Relaxed surfaces of Be2GeSiN4 (I-4)

Miller indices refer to the conventional cell with roughly a = 4.1 Å, c = 8.2 Å. A slab's termination, or an adsorbate's site, needn't be the most stable one. Unless it was free, the lattice is the bulk crystal's, which may come from another functional.

A (110) slab (16 Be, 8 Ge, 32 N and 8 Si atoms), relaxed in r2SCAN:
64
Lattice="5.8192 0 0 0 8.2671 0 0 0 25.5757" pbc="T T F"
N 1.565 7.265 6.922
N 4.304 7.306 7.03
Ge 0.061 8.072 7.119
Be 2.9 8.075 7.17
N 0.002 1.488 7.937
Be 1.506 5.839 7.877
N 2.909 1.154 8.294
N 5.805 5.223 8.286
Si 4.305 6.067 8.262
N 2.904 5.156 8.387
Si 1.47 2.033 8.544
Be 4.359 2.043 8.553
Be 2.913 4.206 9.729
N 1.494 3.101 9.829
Ge 5.817 4.224 9.774
N 4.41 7.193 9.828
N 4.341 3.071 9.87
Ge 2.914 8.231 9.923
N 1.372 7.316 10.021
Be 5.773 8.075 10.158
N 5.787 1.084 11.282
Be 1.455 2.074 11.343
Si 4.367 2.107 11.333
N 2.893 5.232 11.26
Si 1.458 6.223 11.335
Be 4.358 6.2 11.314
N 2.934 1.116 11.376
N 0.02 5.22 11.364
Ge 2.899 4.151 12.741
Ge 0.011 0.018 12.835
Be 2.91 0.021 12.819
N 1.398 3.067 12.762
N 4.418 3.094 12.766
Be 0 4.155 12.756
N 1.512 7.2 12.814
N 4.311 7.227 12.81
N 2.889 1.087 14.212
Si 1.452 2.089 14.241
N 5.795 5.25 14.2
Be 1.454 6.208 14.233
Si 4.362 6.241 14.243
N 0.016 1.099 14.315
Be 4.371 2.067 14.262
N 2.942 5.218 14.294
Be 2.956 3.941 15.418
N 1.538 3.183 15.555
N 4.319 3.06 15.748
Ge 5.815 4.098 15.653
N 1.416 7.235 15.747
N 4.388 7.204 15.706
Ge 2.912 0.091 15.802
Be 5.816 0.073 15.847
Si 1.439 6.166 17.032
Be 4.37 6.177 17.023
N 0.006 1.022 17.189
N 2.924 1.089 17.29
Si 4.423 1.933 17.314
N 0.001 5.288 17.282
N 2.907 5.622 17.639
Be 1.404 1.705 17.699
Be 0.01 3.942 18.406
N 4.425 3.173 18.546
Ge 2.849 3.938 18.457
N 1.345 3.131 18.654
